Relaxed crystal structures

Rb2MgHfS4 (C2), relaxed in r2SCAN+rVV10:
{"group": "C2", "cell": {"a": 8.043, "b": 11.148, "c": 6.209, "beta": 118.35}, "sites": [["Rb", "2a", 0, 0.36, 0], ["Rb", "2b", 0, 0.6354, 0.5], ["Hf", "2a", 0, 0.9822, 0], ["Mg", "2b", 0, 0.01, 0.5], ["S", "4c", 0.1943, 0.1051, 0.8972], ["S", "4c", 0.8067, 0.883, 0.6211]]}

Rb2NaTaS4 (C2), relaxed in r2SCAN+rVV10:
{"group": "C2", "cell": {"a": 7.895, "b": 10.956, "c": 6.551, "beta": 118.5}, "sites": [["Rb", "2a", 0, 0.36, 0], ["Rb", "2b", 0, 0.6315, 0.5], ["Ta", "2a", 0, 0.9806, 0], ["Na", "2b", 0, 0.0367, 0.5], ["S", "4c", 0.2071, 0.1038, 0.9445], ["S", "4c", 0.8209, 0.8738, 0.6659]]}

Rb2NaTaS4 (I-42m), relaxed in r2SCAN+rVV10:
{"group": "I-42m", "cell": {"a": 8.006, "c": 7.02}, "sites": [["Rb", "4c", 0, 0.5, 0], ["Ta", "2a", 0, 0, 0], ["Na", "2b", 0, 0, 0.5], ["S", "8i", 0.1618, 0.1618, 0.1946]]}

Rb2Al2Se3S (P1), relaxed in r2SCAN+rVV10:
{"group": "P1", "cell": {"a": 7.01, "b": 7.021, "c": 5.914, "alpha": 103.05, "beta": 102.82, "gamma": 114.93}, "sites": [["Rb", "1a", 0.64, 0.36, 0.25], ["Rb", "1a", 0.351, 0.6321, 0.7462], ["Al", "1a", -0.0009, 0.9935, 0.2554], ["Al", "1a", 0.9916, 0.0034, 0.7621], ["S", "1a", 0.0754, 0.2789, 0.1124], ["Se", "1a", 0.6917, 0.9175, 0.4002], ["Se", "1a", 0.9104, 0.6895, 0.8964], ["Se", "1a", 0.2996, 0.0846, 0.6179]]}

Rb2HfS3 (C2/m), relaxed in r2SCAN+rVV10:
{"group": "C2/m", "cell": {"a": 14.053, "b": 6.988, "c": 9.796, "beta": 124.81}, "sites": [["Rb", "4i", 0.0782, 0, 0.3621], ["Rb", "4i", 0.3255, 0, 0.1967], ["Hf", "4i", 0.3746, 0, 0.8124], ["S", "4g", 0, 0.245, 0], ["S", "4i", 0.1944, 0, 0.774], ["S", "4i", 0.3709, 0, 0.5715]]}

Rb4HfSiS6 (Cm), no spin, relaxed in r2SCAN+rVV10:
{"group": "Cm", "cell": {"a": 13.589, "b": 6.907, "c": 9.691, "beta": 125.18}, "sites": [["Rb", "2a", 0.08, 0, 0.362], ["Rb", "2a", 0.9172, 0, 0.6296], ["Rb", "2a", 0.3084, 0, 0.1895], ["Rb", "2a", 0.6854, 0, 0.8062], ["Hf", "2a", 0.3914, 0, 0.8287], ["Si", "2a", 0.627, 0, 0.1854], ["S", "4b", 0.5233, 0.2517, 0.0209], ["S", "2a", 0.2007, 0, 0.7769], ["S", "2a", 0.3838, 0, 0.5825], ["S", "2a", 0.7937, 0, 0.222], ["S", "2a", 0.6182, 0, 0.3922]]}

Rb2RaSiS4 (I-42m), relaxed in r2SCAN+rVV10:
{"group": "I-42m", "cell": {"a": 7.811, "c": 7.642}, "sites": [["Rb", "4c", 0, 0.5, 0], ["Si", "2a", 0, 0, 0], ["Ra", "2b", 0, 0, 0.5], ["S", "8i", 0.1603, 0.1603, 0.1618]]}

RbGaS2 (C2/c), relaxed in r2SCAN+rVV10:
{"group": "C2/c", "cell": {"a": 7.361, "b": 11.393, "c": 5.858, "beta": 115.28}, "sites": [["Rb", "4e", 0, 0.3602, 0.25], ["Ga", "4e", 0, 0.9939, 0.25], ["S", "8f", 0.1885, 0.1073, 0.1101]]}

Rb4Si2Se3S3 (Cm), relaxed in r2SCAN+rVV10:
{"group": "Cm", "cell": {"a": 13.213, "b": 6.989, "c": 9.597, "beta": 123.75}, "sites": [["Rb", "2a", 0.082, 0, 0.365], ["Rb", "2a", 0.9188, 0, 0.6259], ["Rb", "2a", 0.2995, 0, 0.1757], ["Rb", "2a", 0.6902, 0, 0.8165], ["Si", "2a", 0.3779, 0, 0.807], ["Si", "2a", 0.6189, 0, 0.1779], ["Se", "4b", 0.4993, 0.247, -0.007], ["S", "2a", 0.2085, 0, 0.7729], ["S", "2a", 0.3852, 0, 0.597], ["S", "2a", 0.7907, 0, 0.2197], ["Se", "2a", 0.6095, 0, 0.4019]]}

Rb4Si2Se3S3 (Cm), relaxed in r2SCAN+rVV10:
{"group": "Cm", "cell": {"a": 13.484, "b": 6.928, "c": 9.749, "beta": 125.51}, "sites": [["Rb", "2a", 0.083, 0, 0.362], ["Rb", "2a", 0.9244, 0, 0.6435], ["Rb", "2a", 0.302, 0, 0.1913], ["Rb", "2a", 0.7135, 0, 0.8343], ["Si", "2a", 0.3988, 0, 0.8316], ["Si", "2a", 0.625, 0, 0.1829], ["S", "4b", 0.5129, 0.2343, 0.0054], ["Se", "2a", 0.2169, 0, 0.7851], ["Se", "2a", 0.4, 0, 0.6054], ["S", "2a", 0.7973, 0, 0.2337], ["Se", "2a", 0.6137, 0, 0.4011]]}

Rb2Ga2SeS3 (Cm), relaxed in r2SCAN+rVV10:
{"group": "Cm", "cell": {"a": 7.785, "b": 11.57, "c": 6.016, "beta": 122.34}, "sites": [["Rb", "4b", 0, 0.2034, 0], ["Ga", "2a", 0.4884, 0, 0.7514], ["Ga", "2a", 0.5083, 0, 0.2738], ["Se", "2a", 0.7811, 0, 0.197], ["S", "2a", 0.2413, 0, 0.8469], ["S", "4b", 0.4939, 0.1513, 0.5086]]}

Rb2Al2Se3S (Cm), relaxed in r2SCAN+rVV10:
{"group": "Cm", "cell": {"a": 7.968, "b": 11.855, "c": 6.008, "beta": 121.16}, "sites": [["Rb", "4b", 0, 0.1937, 0.005], ["Al", "2a", 0.4888, 0, 0.7616], ["Al", "2a", 0.5053, 0, 0.2685], ["Se", "2a", 0.7707, 0, 0.1936], ["S", "2a", 0.2498, 0, 0.8559], ["Se", "4b", 0.4937, 0.1565, 0.5117]]}

Rb2Al2Se3S (P-1), relaxed in r2SCAN+rVV10:
{"group": "P-1", "cell": {"a": 7.019, "b": 7.021, "c": 11.831, "alpha": 103.19, "beta": 102.49, "gamma": 115.23}, "sites": [["Rb", "2i", 0.6555, 0.3694, 0.1184], ["Rb", "2i", 0.3594, 0.636, 0.3699], ["Al", "2i", 0.0048, 0.9967, 0.1213], ["Al", "2i", 0.9969, 0.0059, 0.3744], ["S", "2i", 0.0874, 0.2872, 0.0527], ["Se", "2i", 0.6984, 0.9222, 0.195], ["Se", "2i", 0.3034, 0.0824, 0.3011], ["Se", "2i", 0.9135, 0.6944, 0.4432]]}
